Relaxed point defects in Zr6RuSb2 (P-62m)

Each is one defect in a periodic cell, named by the atoms that it adds and removes. Nearby atoms may have rearranged, and its site needn't be the most stable one. Unless it was free, the lattice is the bulk crystal's, which may come from another functional.

One Zr vacancy (Ru6Sb12Zr35), relaxed in r2SCAN:
53
Lattice="3.9372 -6.8194 7.2975 -7.8744 0 7.2975 -3.9372 -6.8194 -7.2975" pbc="T T T"
Ru -3.651 -6.819 -5.601
Zr -4.876 -8.426 -3.699
Zr -4.876 -5.213 -3.699
Zr -2.031 -6.819 -3.452
Zr -2.351 -9.592 -1.792
Zr -7.164 -6.819 -1.842
Zr -2.351 -4.047 -1.792
Ru -4.019 -6.819 -1.714
Zr -0.946 -12.012 -0.003
Sb -7.907 -9.05 -0.006
Zr -1.984 -6.819 0.027
Sb -7.907 -4.589 -0.006
Zr -0.946 -1.627 -0.003
Zr -4.935 -8.517 0.07
Zr -4.935 -5.122 0.07
Zr -6.293 -10.874 1.795
Zr -2.339 -9.598 1.816
Ru -3.925 -6.819 1.834
Zr 0.769 -6.819 1.819
Zr -2.339 -4.04 1.816
Zr -6.293 -2.765 1.795
Zr -7.233 -6.819 1.859
Sb -3.931 -11.383 3.634
Sb 0.019 -9.119 3.635
Zr -4.933 -8.518 3.641
Zr -4.933 -5.12 3.641
Sb 0.019 -4.52 3.635
Sb -3.931 -2.256 3.634
Sb -7.892 -9.121 3.668
Zr -1.973 -6.819 3.651
Sb -7.892 -4.518 3.668
Zr -6.292 -10.982 5.45
Zr -2.334 -9.605 5.468
Zr -7.134 -6.819 5.469
Ru -3.945 -6.819 5.457
Zr 0.787 -6.819 5.464
Zr -2.334 -4.034 5.468
Zr -6.292 -2.656 5.45
Zr -4.921 -8.542 7.238
Zr -4.921 -5.097 7.238
Sb -7.868 -9.128 7.303
Sb 0 -9.086 7.289
Zr -1.998 -6.819 7.25
Sb 0 -4.553 7.289
Sb -7.868 -4.511 7.303
Ru -4.002 -6.819 9.013
Zr -6.282 -10.975 9.136
Zr 0.8 -6.819 9.097
Zr -6.282 -2.664 9.136
Zr -2.025 -6.819 10.751
Zr -4.881 -8.438 10.985
Zr -4.881 -5.201 10.985
Ru -3.675 -6.819 12.871
